Relaxed structures from a DFT study of Sb on Ta's site in Ta2O5 (C2/c)

They can include metastable forms and reference structures, such as a clean host or a free molecule. Learned potentials proposed many of the starting structures, and made any amorphous part.

A periodic cell (O50SbTa19, charge +1, net moment 1 μB), relaxed in DD-RSH-CAM:
70
Lattice="6.4114 -7.3006 0.0282 -7.7548 -2.4335 5.341 -5.068 -7.3006 -5.3974" pbc="T T T"
Ta -0.727 -13.399 -4.125
Ta -3.609 -10.938 -3.993
O -5.371 -6.744 -4.038
Sb -3.565 -6.143 -3.768
O -1.769 -14.921 -3.365
O -1.787 -10.046 -3.364
O 2.127 -11.891 -2.814
O -4.268 -9.475 -2.81
O -0.804 -12.4 -2.591
O -7.214 -9.993 -2.606
O -0.816 -7.528 -2.586
O -3.288 -11.802 -2.054
O 3.134 -9.409 -2.001
O -3.304 -6.962 -2.008
Ta -1.409 -10.911 -1.465
Ta -7.857 -8.527 -1.495
O -6.086 -7.863 -1.358
Ta -1.377 -6.064 -1.403
Ta -4.231 -13.283 -1.325
O -6.057 -12.776 -1.327
O 0.357 -10.278 -1.327
O 0.372 -5.394 -1.327
Ta 2.138 -10.952 -1.228
Ta -4.318 -8.568 -1.236
Ta 2.159 -6.073 -1.228
O -2.567 -14.314 -0.67
O -8.873 -11.82 -0.703
O -2.456 -9.401 -0.686
O -2.443 -4.538 -0.686
O 3.973 -6.965 -0.648
O -4.977 -14.973 -0.197
O -4.954 -10.025 -0.127
O 1.481 -7.542 -0.101
O -4.931 -5.127 -0.135
O 1.468 -2.666 -0.123
O -7.866 -14.347 0.07
O -1.509 -11.934 0.062
O -7.892 -9.471 0.069
O -1.467 -7.047 0.108
O -1.467 -2.179 0.1
O -3.99 -12.531 0.649
O -10.399 -10.03 0.632
O -3.95 -2.76 0.642
O -3.959 -7.639 0.656
O 2.473 -5.177 0.684
Ta -8.528 -10.939 1.206
Ta -8.54 -6.08 1.191
Ta -2.115 -3.664 1.237
O -6.761 -11.605 1.335
O -0.334 -9.168 1.336
Ta -2.126 -8.537 1.253
O -6.759 -6.738 1.292
O -0.329 -4.3 1.343
Ta -4.975 -10.976 1.444
Ta 1.445 -8.514 1.44
Ta -4.968 -6.096 1.412
O -3.133 -10.076 1.994
O -9.571 -7.656 1.977
O -3.123 -5.191 1.998
O -5.615 -4.615 2.55
O -5.602 -9.484 2.568
O 0.811 -7.027 2.579
O -8.566 -5.135 2.742
O -2.149 -7.548 2.781
O -4.615 -6.961 3.339
O -4.632 -2.098 3.321
Ta -2.789 -10.95 3.926
Ta -2.796 -6.071 3.927
O -1.015 -10.289 3.996
Ta -5.646 -3.621 4.075
